Relaxed structures from a DFT study of an O vacancy holding one H in amorphous In-Ga-Zn oxide (In:Ga:Zn = 3:1:1)

They can include metastable forms and reference structures, such as a clean host or a free molecule. Learned potentials proposed many of the starting structures, and made any amorphous part.

A periodic cell (Ga14HIn42O97Zn14, charge +1), relaxed in r2SCAN:
168
Lattice="13.0419 0 0 0 13.0419 0 0 0 13.0419" pbc="T T T"
In 4.947 0.709 0.053
O 11.685 7.87 0.099
In 8.005 12.563 0.113
O 3.038 4.294 0.157
O 1.489 6.909 0.331
In 6.714 9.748 0.388
O 10.019 12.186 0.378
O 11.368 1.502 0.728
In 5.038 4.486 0.789
O 4.984 6.59 0.839
O 8.89 9.639 0.845
O 7.64 4.421 0.865
In 3.273 8.115 0.909
O 6.123 11.77 0.958
O 5.718 2.518 1.117
O 11.228 4.839 1.102
In 12.655 6.39 1.208
O 1.418 2.389 1.312
In 1.474 10.969 1.33
In 12.482 3.145 1.381
Ga 9.424 4.923 1.455
O 8.169 1.02 1.745
O 3.912 0.604 1.808
Ga 7.485 2.801 1.943
In 6.889 6.963 1.943
Zn 2.27 4.096 2.018
O 9.072 6.661 2.1
O 3.361 10.175 2.08
In 10.031 10.799 2.08
O 6.452 8.944 2.405
Zn 2.104 1.121 2.535
In 10.184 1.273 2.511
O 0.564 4.847 2.452
In 4.69 11.79 2.492
O 9.301 3.39 2.559
O 4.028 4.219 2.727
O 12.981 10.282 2.688
O 1.562 12.422 2.805
O 3.122 7.4 2.851
In 4.724 2.112 3.239
O 12.233 7.187 3.172
O 10.942 12.416 3.197
O 8.315 11.435 3.34
O 11.773 2.432 3.402
Zn 7.479 0.237 3.545
Zn 10.018 7.491 3.537
O 6.662 2.762 3.63
O 6.274 5.858 3.579
O 10.348 9.393 3.621
O 5.601 0.169 3.835
In 12.903 12.109 3.822
In 3.626 9.143 3.882
Ga 0.009 5.705 3.985
In 4.181 5.929 3.995
O 2.859 1.944 4.115
In 12.335 9.135 4.242
In 7.161 9.871 4.17
Zn 10.388 3.702 4.344
O 5.107 10.594 4.299
O 9.071 0.842 4.537
In 6.718 4.313 5.019
O 11.658 5.086 4.969
O 1.512 5.792 5.114
In 9.809 11.884 5.086
Zn 12.481 1.994 5.165
O 2.039 9.688 5.173
O 8.75 4.002 5.385
O 3.839 7.557 5.381
O 9.668 7.319 5.498
Zn 5.026 12.205 5.462
O 0.404 0.245 5.55
O 4.72 4.603 5.575
O 6.818 8.407 5.63
O 11.851 11.126 5.55
O 12.836 7.995 5.881
O 8.481 10.496 5.932
In 2.335 1.331 6.047
O 0.859 2.849 6.135
In 1.866 7.737 6.071
O 3.217 12.492 6.082
O 10.93 2.509 6.205
Zn 8.8 5.742 6.226
In 8.936 1.818 6.417
Ga 1.187 4.574 6.473
In 11.412 6.615 6.469
Zn 5.139 8.501 6.455
Zn 8.543 8.646 6.544
Ga 2.661 10.828 6.53
O 6.295 12.818 6.719
O 4.099 2.154 6.911
O 6.971 2.521 6.916
Ga 12.878 12.035 6.857
O 7.098 5.563 7.08
Ga 4.199 4.004 7.209
O 4.236 10.127 7.194
O 9.397 12.848 7.153
Zn 7.744 11.698 7.288
Ga 5.65 1.307 7.434
O 12.828 5.251 7.55
O 1.122 10.89 7.54
O 2.502 4.5 7.733
O 10.122 5.405 7.708
In 11.258 3.588 7.921
O 1.864 7.528 8.147
O 4.76 7.652 8.226
O 12.224 12.961 8.28
In 7.407 3.948 8.434
O 8.445 8.061 8.406
O 9.313 2.742 8.529
In 6.649 6.935 8.649
O 11.398 7.747 8.55
O 1.83 1.279 8.684
O 5.254 4.24 8.698
O 6.946 10.919 8.892
Zn 1.667 3.201 9
In 0.143 6.752 8.963
In 5.008 9.982 9.145
In 10.323 12.585 9.11
O 5.292 1.025 9.237
Ga 3.272 7.637 9.348
O 10.011 10.541 9.296
O 12.642 2.799 9.366
Zn 1.355 10.317 9.402
In 9.751 6.557 9.47
Ga 0.105 0.862 9.675
Ga 11.16 9.219 9.735
In 3.34 0.283 9.805
O 7.885 5.627 9.87
O 3.059 9.408 9.948
O 8.592 0.284 10.039
In 8.172 9.609 10.095
O 6.307 8.441 10.231
O 1.573 12.08 10.16
Ga 8.813 2.072 10.254
O 7.136 2.952 10.336
O 12.867 9.444 10.309
In 6.579 12.553 10.298
O 4.585 11.657 10.426
In 4.862 3.288 10.506
O 2.644 3.837 10.547
O 11.502 0.283 10.775
O 9.84 8.312 10.833
O 0.62 6.66 10.872
O 3.647 6.734 10.889
In 11.693 4.03 11.004
O 0.871 1.176 11.428
O 3.852 1.642 11.535
O 9.648 3.177 11.459
In 7.843 4.459 11.735
O 7.492 10.905 11.687
O 5.716 4.841 11.788
In 2.113 5.547 11.789
In 5.524 7.179 11.842
Zn 3.541 10.441 11.826
Ga 1.301 12.489 11.934
O 6.703 0.669 12.031
In 0.361 8.403 12.066
H 10.284 5.56 12.2
In 1.99 2.647 12.29
O 0.228 4.009 12.401
O 9.402 5.839 12.486
Ga 11.489 0.03 12.641
O 4.737 9.088 12.676
O 2.86 12.064 12.809
O 7.337 7.653 12.917
O 1.886 9.52 12.868
In 9.548 7.934 12.982
O 12.973 11.945 13.017

A periodic cell (Ga14HIn42O97Zn14, charge +1), relaxed in HSE06:
168
Lattice="13.0419 0 0 0 13.0419 0 0 0 13.0419" pbc="T T T"
In 4.958 0.802 0.031
O 3.045 4.293 0.129
O 11.697 7.842 0.082
In 8 12.56 0.112
O 1.494 6.897 0.339
In 6.748 9.738 0.389
O 9.996 12.195 0.402
O 11.368 1.488 0.745
O 7.671 4.388 0.84
In 5.027 4.511 0.792
O 5.005 6.598 0.84
O 8.922 9.63 0.826
In 3.27 8.132 0.917
O 6.191 11.728 0.975
O 5.714 2.552 1.116
O 11.229 4.832 1.1
In 12.656 6.375 1.201
O 1.411 2.422 1.279
In 1.472 10.984 1.333
In 12.469 3.136 1.379
Ga 9.427 4.918 1.454
O 3.947 0.585 1.767
O 8.177 1.026 1.751
Ga 7.507 2.805 1.941
In 6.901 6.976 1.944
Zn 2.267 4.111 1.995
O 9.057 6.637 2.117
O 3.353 10.217 2.107
In 9.976 10.805 2.104
O 0.554 4.843 2.448
O 6.518 8.946 2.41
Zn 2.133 1.13 2.46
In 10.19 1.259 2.517
In 4.738 11.778 2.454
O 9.305 3.392 2.567
O 4.023 4.25 2.717
O 1.424 12.505 2.708
O 3.171 7.431 2.847
O 0.035 10.26 2.768
In 4.748 2.109 3.201
O 12.235 7.17 3.159
O 10.924 12.395 3.207
O 11.758 2.422 3.405
O 8.31 11.422 3.374
Zn 7.494 0.232 3.549
Zn 10.008 7.476 3.544
O 6.657 2.777 3.612
O 6.282 5.867 3.572
O 10.369 9.374 3.592
O 5.605 0.167 3.795
In 12.881 12.092 3.838
In 3.602 9.168 3.894
O 2.893 1.938 4.044
Ga 13.04 5.695 3.979
In 4.206 5.945 3.989
In 12.327 9.103 4.229
In 7.151 9.867 4.192
O 5.112 10.585 4.277
Zn 10.372 3.698 4.351
O 9.075 0.836 4.562
In 6.723 4.32 4.993
O 11.648 5.089 4.966
O 1.487 5.794 5.119
In 9.81 11.895 5.117
Zn 12.464 1.994 5.179
O 2.057 9.667 5.218
O 8.726 4.006 5.395
O 3.828 7.553 5.373
Zn 5.017 12.21 5.424
O 0.402 0.242 5.547
O 9.671 7.307 5.511
O 4.742 4.602 5.566
O 11.835 11.154 5.575
O 6.813 8.432 5.657
In 2.352 1.319 5.944
O 12.832 7.984 5.869
O 8.497 10.5 5.941
O 3.198 12.476 6.018
O 0.898 2.84 6.067
In 1.862 7.721 6.078
O 10.918 2.517 6.226
Zn 8.795 5.733 6.259
In 8.928 1.812 6.438
Ga 1.179 4.559 6.459
In 11.419 6.609 6.465
Zn 5.118 8.495 6.465
Zn 8.553 8.65 6.548
Ga 2.666 10.831 6.551
O 6.299 12.813 6.667
O 4.093 2.116 6.872
O 6.971 2.494 6.944
Ga 12.878 12.053 6.873
O 7.095 5.564 7.118
Ga 4.194 3.962 7.176
O 4.235 10.136 7.223
O 9.389 12.856 7.179
Zn 7.729 11.698 7.286
Ga 5.644 1.276 7.425
O 12.831 5.236 7.546
O 1.127 10.914 7.552
O 2.503 4.463 7.701
O 10.142 5.422 7.712
In 11.227 3.597 7.933
O 1.872 7.481 8.142
O 4.785 7.649 8.241
O 12.217 12.963 8.305
In 7.366 3.939 8.442
O 8.463 8.065 8.418
O 9.29 2.764 8.529
O 11.421 7.737 8.571
O 5.221 4.177 8.685
In 6.677 6.957 8.662
O 1.813 1.28 8.761
O 6.942 10.916 8.9
Zn 1.673 3.196 8.99
In 0.147 6.72 8.965
In 10.317 12.58 9.13
O 5.283 0.929 9.204
In 5.006 9.985 9.165
Ga 3.283 7.628 9.341
O 10.021 10.542 9.32
O 12.607 2.817 9.367
Zn 1.354 10.313 9.413
In 9.764 6.55 9.479
Ga 0.075 0.902 9.691
Ga 11.166 9.211 9.745
In 3.343 0.276 9.829
O 7.892 5.631 9.871
O 3.066 9.388 9.941
O 8.585 0.298 10.041
In 8.179 9.616 10.095
Ga 8.792 2.086 10.246
O 6.318 8.448 10.239
O 1.631 12.051 10.188
O 7.114 2.963 10.344
O 12.861 9.457 10.337
In 6.579 12.538 10.303
In 4.815 3.372 10.533
O 2.619 3.872 10.547
O 4.594 11.639 10.459
O 11.485 0.286 10.788
O 9.839 8.307 10.829
O 0.679 6.699 10.854
O 3.681 6.727 10.881
In 11.671 4.069 10.991
O 0.856 1.164 11.442
O 9.64 3.192 11.437
O 3.852 1.687 11.516
In 7.849 4.464 11.726
O 7.512 10.901 11.683
O 5.722 4.857 11.799
In 2.136 5.578 11.793
Zn 3.544 10.457 11.847
In 5.529 7.209 11.854
Ga 1.272 12.473 11.932
O 6.695 0.645 12.037
In 0.366 8.403 12.071
H 10.278 5.578 12.21
In 1.943 2.675 12.26
O 0.193 4.008 12.385
O 9.4 5.853 12.494
Ga 11.475 0.016 12.652
O 4.737 9.093 12.705
O 2.812 12.05 12.829
O 7.342 7.663 12.921
O 1.876 9.499 12.908
In 9.565 7.937 12.964
O 12.939 11.911 12.992

A periodic cell (Ga14HIn42O97Zn14, charge +1), relaxed in r2SCAN:
168
Lattice="13.0419 0 0 0 13.0419 0 0 0 13.0419" pbc="T T T"
In 4.876 0.657 0.047
O 3.021 4.305 0.113
O 11.69 7.846 0.116
In 7.981 12.573 0.086
O 1.48 6.892 0.322
In 6.741 9.701 0.371
O 9.987 12.176 0.37
O 11.408 1.431 0.713
In 5.028 4.462 0.771
O 4.955 6.573 0.84
O 8.904 9.556 0.784
O 7.474 4.486 0.924
O 11.28 4.78 0.943
In 3.26 8.07 0.897
O 6.151 11.72 0.944
O 5.672 2.467 1.122
In 12.673 6.397 1.242
O 1.453 2.428 1.278
Ga 9.41 4.937 1.3
In 1.47 10.965 1.324
In 12.508 3.08 1.364
O 8.159 1.018 1.737
O 3.895 0.517 1.838
Ga 7.47 2.811 1.92
In 6.898 6.896 1.905
Zn 2.269 4.135 1.975
O 9.102 6.634 2.074
O 3.334 10.243 2.121
In 9.938 10.76 2.053
O 9.316 3.409 2.42
O 6.489 8.892 2.394
O 1.071 12.698 2.354
Zn 2.125 1.136 2.545
In 10.186 1.223 2.461
O 0.54 4.823 2.456
In 4.783 11.745 2.506
O 4.021 4.212 2.709
O 3.099 7.395 2.849
O 0.159 10.223 2.847
In 4.739 2.087 3.221
O 12.217 7.147 3.198
O 10.891 12.345 3.169
O 8.274 11.403 3.342
O 11.724 2.417 3.41
Zn 10.019 7.467 3.521
Zn 7.497 0.245 3.553
O 6.678 2.749 3.619
O 6.291 5.867 3.595
O 10.369 9.369 3.581
O 5.625 0.153 3.845
In 12.867 12.097 3.792
In 3.591 9.136 3.877
Ga 0 5.666 4.005
In 4.202 5.921 3.972
O 2.88 1.907 4.111
Zn 10.357 3.72 4.231
In 7.165 9.802 4.177
In 12.324 9.11 4.288
O 5.125 10.54 4.307
O 9.1 0.834 4.531
In 6.738 4.305 5.002
O 11.654 5.025 4.983
O 1.492 5.743 5.138
In 9.797 11.86 5.069
Zn 12.435 1.995 5.198
O 2.043 9.635 5.21
O 8.782 3.97 5.346
O 3.846 7.528 5.366
O 0.391 0.211 5.506
O 4.732 4.564 5.535
O 9.675 7.29 5.486
O 11.83 11.085 5.539
Zn 5.036 12.166 5.46
O 6.831 8.375 5.672
O 12.837 7.939 5.902
O 8.497 10.464 5.928
O 3.187 12.433 5.95
In 2.342 1.287 6.037
O 0.866 2.801 6.139
In 1.874 7.682 6.069
Zn 8.805 5.711 6.216
In 8.975 1.812 6.419
O 10.967 2.46 6.354
Zn 5.13 8.488 6.444
Ga 1.154 4.529 6.498
In 11.402 6.568 6.481
Ga 2.669 10.797 6.531
Zn 8.57 8.621 6.56
O 6.3 12.786 6.707
Ga 12.873 11.993 6.815
O 4.124 2.11 6.879
O 7.018 2.492 6.932
O 7.1 5.522 7.057
Ga 4.219 3.967 7.164
O 4.258 10.131 7.193
O 9.383 12.839 7.163
Zn 7.75 11.666 7.278
Ga 5.681 1.284 7.424
O 1.131 10.884 7.534
O 12.815 5.204 7.611
O 2.523 4.453 7.698
O 10.098 5.39 7.72
In 11.219 3.601 8.041
O 1.862 7.498 8.144
O 4.75 7.624 8.21
O 12.226 12.905 8.245
O 8.452 8.044 8.416
In 7.404 3.933 8.454
O 11.371 7.744 8.521
O 1.897 1.176 8.623
O 9.319 2.754 8.642
In 6.655 6.931 8.613
O 5.248 4.193 8.669
Zn 1.815 3.091 8.932
O 6.954 10.907 8.887
In 0.12 6.789 8.963
In 5.021 9.96 9.139
In 10.312 12.591 9.113
O 5.317 0.989 9.222
O 12.763 2.677 9.316
Ga 3.27 7.625 9.339
O 9.998 10.541 9.282
Zn 1.342 10.283 9.385
In 9.761 6.517 9.525
Ga 0.215 0.605 9.652
Ga 11.139 9.21 9.713
In 3.38 0.245 9.819
O 7.843 5.631 9.852
O 3.05 9.403 9.931
O 8.611 0.293 10.117
In 8.171 9.589 10.098
O 1.506 12.074 10.132
H 12.685 2.987 10.239
O 6.282 8.433 10.216
O 12.861 9.4 10.274
In 6.594 12.533 10.292
Ga 8.778 2.09 10.352
O 7.098 2.964 10.364
O 4.586 11.628 10.42
In 4.861 3.274 10.498
O 2.646 3.809 10.511
O 11.553 0.194 10.748
O 9.835 8.313 10.833
O 0.54 6.659 10.883
O 3.589 6.734 10.892
O 0.897 1.138 11.402
O 3.837 1.627 11.514
O 9.516 3.166 11.635
In 11.182 4.637 11.63
In 2.037 5.521 11.749
O 7.484 10.892 11.673
In 7.775 4.535 11.757
O 5.656 4.856 11.762
In 5.481 7.163 11.827
Zn 3.553 10.403 11.822
Ga 1.298 12.456 11.945
O 6.639 0.646 12.03
In 0.342 8.414 12.071
In 1.962 2.652 12.252
O 0.165 4.01 12.267
O 9.409 5.723 12.505
Ga 11.493 12.995 12.615
O 4.727 9.071 12.69
O 2.892 12.059 12.753
O 7.305 7.607 12.881
O 1.893 9.504 12.878
O 12.935 11.792 12.898
In 9.541 7.806 12.953

A periodic cell (Ga14HIn42O97Zn14, charge +1), relaxed in HSE06:
168
Lattice="13.0419 0 0 0 13.0419 0 0 0 13.0419" pbc="T T T"
In 4.905 0.782 0.021
O 3.032 4.29 0.093
O 11.704 7.8 0.083
In 7.978 12.556 0.1
O 1.489 6.874 0.333
In 6.779 9.686 0.379
O 9.971 12.187 0.403
O 11.397 1.431 0.736
In 5.022 4.494 0.778
O 4.971 6.586 0.844
O 8.948 9.55 0.766
O 7.493 4.474 0.911
O 11.284 4.761 0.928
In 3.259 8.075 0.903
O 6.227 11.666 0.982
O 5.676 2.512 1.118
O 1.417 2.443 1.248
In 12.68 6.373 1.225
Ga 9.414 4.937 1.292
In 1.471 10.966 1.333
In 12.478 3.071 1.408
O 8.16 1.03 1.746
O 3.93 0.525 1.774
Ga 7.49 2.825 1.927
In 6.915 6.902 1.907
Zn 2.262 4.135 1.956
O 9.099 6.618 2.082
O 3.335 10.258 2.131
In 9.918 10.755 2.073
O 9.322 3.419 2.426
O 6.565 8.884 2.4
O 1.116 12.664 2.417
Zn 2.144 1.129 2.452
In 10.179 1.206 2.474
O 0.526 4.81 2.458
In 4.79 11.745 2.455
O 4.011 4.24 2.701
O 3.141 7.421 2.847
O 0.181 10.223 2.876
In 4.754 2.09 3.191
O 12.23 7.141 3.169
O 10.889 12.337 3.181
O 11.701 2.403 3.422
O 8.287 11.392 3.369
Zn 10.013 7.454 3.53
Zn 7.502 0.229 3.551
O 6.666 2.767 3.606
O 6.294 5.871 3.586
O 10.384 9.351 3.564
O 5.616 0.153 3.79
In 12.859 12.087 3.804
In 3.575 9.158 3.885
O 2.9 1.895 4.036
Ga 13.032 5.67 3.998
In 4.22 5.936 3.967
Zn 10.336 3.723 4.239
In 7.153 9.81 4.189
In 12.32 9.092 4.265
O 5.124 10.542 4.272
O 9.097 0.822 4.555
In 6.738 4.318 4.982
O 11.635 5.044 4.967
O 1.468 5.748 5.14
In 9.799 11.863 5.091
Zn 12.413 1.986 5.224
O 2.06 9.623 5.242
O 8.755 3.974 5.354
O 3.831 7.526 5.359
Zn 5.024 12.176 5.412
O 0.383 0.207 5.51
O 4.748 4.569 5.53
O 9.672 7.278 5.498
O 11.823 11.1 5.549
O 6.817 8.406 5.684
In 2.357 1.282 5.94
O 12.831 7.93 5.873
O 8.508 10.468 5.932
O 3.18 12.427 5.931
O 0.898 2.793 6.069
In 1.868 7.674 6.072
Zn 8.803 5.698 6.252
In 8.966 1.797 6.44
O 10.947 2.474 6.374
Ga 1.151 4.514 6.48
In 11.405 6.569 6.473
Zn 5.107 8.477 6.456
Ga 2.673 10.802 6.548
Zn 8.566 8.622 6.558
O 6.316 12.786 6.635
O 4.125 2.078 6.839
Ga 12.87 11.999 6.827
O 7.022 2.464 6.963
Ga 4.215 3.929 7.136
O 7.094 5.522 7.089
O 4.252 10.133 7.218
O 9.383 12.841 7.188
Zn 7.736 11.667 7.276
Ga 5.679 1.248 7.409
O 1.135 10.899 7.543
O 12.814 5.184 7.595
O 2.522 4.414 7.668
O 10.122 5.409 7.725
In 11.192 3.607 8.058
O 1.863 7.453 8.134
O 4.764 7.627 8.233
O 12.223 12.895 8.267
O 8.457 8.044 8.422
In 7.366 3.923 8.463
O 11.4 7.74 8.54
O 9.296 2.78 8.647
In 6.67 6.945 8.629
O 1.897 1.176 8.688
O 5.218 4.141 8.656
Zn 1.811 3.086 8.928
O 6.943 10.903 8.892
In 0.12 6.739 8.955
In 10.31 12.582 9.137
O 5.321 0.883 9.182
In 5.011 9.958 9.158
O 12.739 2.688 9.306
Ga 3.262 7.617 9.341
O 10 10.538 9.301
Zn 1.328 10.29 9.402
In 9.766 6.515 9.529
Ga 0.222 0.599 9.664
Ga 11.14 9.204 9.727
In 3.391 0.239 9.836
O 7.845 5.631 9.852
O 3.043 9.39 9.927
O 8.604 0.306 10.11
In 8.172 9.593 10.095
H 12.677 3.007 10.221
O 6.289 8.442 10.224
O 1.505 12.078 10.154
Ga 8.75 2.102 10.346
O 12.838 9.448 10.322
In 6.595 12.512 10.299
O 7.067 2.975 10.376
O 4.578 11.612 10.445
In 4.814 3.369 10.523
O 2.63 3.84 10.505
O 11.547 0.179 10.767
O 0.651 6.737 10.839
O 9.825 8.308 10.827
O 3.623 6.723 10.886
O 0.881 1.141 11.419
O 3.841 1.668 11.487
O 9.505 3.181 11.615
In 11.17 4.645 11.617
O 7.5 10.886 11.67
In 7.778 4.542 11.753
O 5.666 4.881 11.777
In 2.051 5.541 11.756
In 5.485 7.192 11.839
Zn 3.553 10.412 11.847
O 6.647 0.616 12.039
Ga 1.268 12.457 11.957
In 0.346 8.417 12.071
In 1.912 2.685 12.224
O 0.171 4.064 12.219
O 9.409 5.728 12.511
Ga 11.477 12.994 12.633
O 4.729 9.073 12.714
O 2.837 12.034 12.773
O 7.311 7.614 12.886
In 9.557 7.802 12.938
O 1.877 9.48 12.918
O 12.92 11.811 12.936

A periodic cell (Ga14HIn42O97Zn14, charge +1), relaxed in r2SCAN:
168
Lattice="13.0419 0 0 0 13.0419 0 0 0 13.0419" pbc="T T T"
In 4.946 0.669 0.089
O 3.004 4.28 0.11
O 11.697 7.799 0.076
In 7.987 12.566 0.103
O 1.486 6.791 0.29
In 6.729 9.707 0.386
O 9.984 12.19 0.403
O 11.382 1.434 0.764
In 5.021 4.457 0.775
O 11.361 4.705 0.813
O 4.947 6.566 0.832
O 8.909 9.554 0.797
In 3.241 8.044 0.886
O 7.472 4.492 0.956
O 6.128 11.749 0.951
O 5.675 2.473 1.151
In 12.674 6.388 1.241
O 1.392 2.462 1.255
Ga 9.448 4.917 1.289
In 1.456 11.011 1.302
In 12.452 3.017 1.566
O 3.872 0.541 1.831
O 8.133 1.024 1.766
In 6.917 6.88 1.902
Ga 7.474 2.827 1.951
Zn 2.248 4.155 1.968
O 9.152 6.615 2.075
O 3.312 10.288 2.135
In 9.94 10.754 2.073
O 0.983 12.762 2.313
O 9.358 3.413 2.421
O 6.497 8.881 2.393
Zn 2.105 1.15 2.541
In 10.146 1.184 2.501
O 0.507 4.802 2.476
In 4.758 11.77 2.523
O 3.995 4.222 2.709
O 3.074 7.404 2.841
O 0.17 10.259 2.858
O 12.245 7.169 3.176
O 10.887 12.33 3.203
In 4.724 2.104 3.25
O 8.265 11.404 3.342
O 11.699 2.365 3.483
Zn 10.032 7.46 3.54
Zn 7.478 0.238 3.579
O 6.668 2.77 3.641
O 6.278 5.875 3.588
O 10.377 9.364 3.597
In 12.878 12.119 3.821
O 5.604 0.167 3.862
In 3.581 9.155 3.861
Ga 0.013 5.704 4.019
In 4.189 5.935 3.97
O 2.861 1.891 4.118
In 7.161 9.804 4.177
Zn 10.365 3.704 4.302
In 12.338 9.134 4.293
O 5.127 10.548 4.312
O 9.083 0.831 4.551
In 6.728 4.337 5.017
O 11.649 5.057 4.959
O 1.525 5.761 5.117
In 9.802 11.859 5.096
O 2.04 9.656 5.202
Zn 12.443 1.976 5.274
O 8.763 3.975 5.349
O 3.857 7.559 5.347
O 0.397 0.221 5.546
O 4.723 4.597 5.544
O 9.678 7.29 5.5
Zn 5.029 12.166 5.481
O 11.837 11.105 5.57
O 6.834 8.375 5.665
O 12.842 7.93 5.881
O 8.49 10.47 5.939
In 1.884 7.702 6.049
O 3.179 12.444 5.962
In 2.345 1.306 6.088
O 0.892 2.845 6.101
Zn 8.83 5.698 6.237
O 10.949 2.518 6.34
In 8.98 1.816 6.447
Zn 5.134 8.516 6.439
Ga 1.179 4.563 6.499
In 11.405 6.564 6.489
Ga 2.658 10.807 6.537
Zn 8.566 8.62 6.564
O 6.283 12.785 6.742
O 4.15 2.137 6.85
Ga 12.873 12.014 6.865
O 7.03 2.489 6.954
O 7.116 5.529 7.062
Ga 4.223 3.988 7.178
O 4.248 10.143 7.206
O 9.39 12.838 7.171
Zn 7.748 11.674 7.292
Ga 5.68 1.299 7.439
O 1.113 10.862 7.53
O 12.845 5.272 7.583
O 2.533 4.488 7.714
O 10.124 5.362 7.736
In 11.283 3.577 8.093
O 1.888 7.553 8.119
O 4.772 7.636 8.192
O 12.22 12.948 8.283
O 8.457 8.044 8.422
In 7.428 3.94 8.459
O 11.36 7.759 8.514
O 1.895 1.209 8.586
In 6.659 6.93 8.623
O 9.337 2.747 8.655
O 5.272 4.205 8.666
Zn 1.728 3.143 8.935
In 0.137 6.857 8.932
O 6.959 10.913 8.903
In 10.312 12.6 9.13
O 5.286 1.029 9.241
In 5.023 9.974 9.154
O 12.794 2.786 9.309
Ga 3.295 7.629 9.316
O 10.006 10.553 9.317
Zn 1.364 10.258 9.375
In 9.765 6.516 9.518
Ga 0.083 0.911 9.637
Ga 11.136 9.21 9.728
In 3.336 0.236 9.805
O 7.842 5.633 9.871
O 3.075 9.384 9.955
O 8.586 0.283 10.093
In 8.171 9.594 10.114
O 1.613 12.006 10.114
O 6.292 8.437 10.226
O 12.875 9.356 10.259
In 6.578 12.545 10.307
Ga 8.781 2.074 10.352
O 7.105 2.954 10.354
O 4.601 11.639 10.439
In 4.894 3.205 10.462
O 2.719 3.74 10.504
O 11.485 0.325 10.771
O 0.668 6.664 10.817
O 3.661 6.712 10.843
O 9.829 8.314 10.844
H 0.116 3.519 10.981
O 0.936 1.126 11.361
O 3.875 1.568 11.551
In 11.068 4.644 11.56
O 9.481 3.15 11.659
In 2.144 5.49 11.665
O 7.479 10.892 11.699
In 7.745 4.517 11.774
O 5.641 4.817 11.772
In 5.499 7.17 11.832
Zn 3.534 10.413 11.834
O 0.211 3.943 11.867
Ga 1.247 12.41 11.859
O 6.687 0.671 12.039
In 0.367 8.358 12.05
In 2.067 2.566 12.271
O 9.377 5.712 12.541
Ga 11.474 13.028 12.627
O 4.718 9.072 12.7
O 12.886 11.794 12.848
O 2.792 12.012 12.783
O 7.31 7.61 12.895
O 1.867 9.449 12.926
In 9.543 7.805 12.96
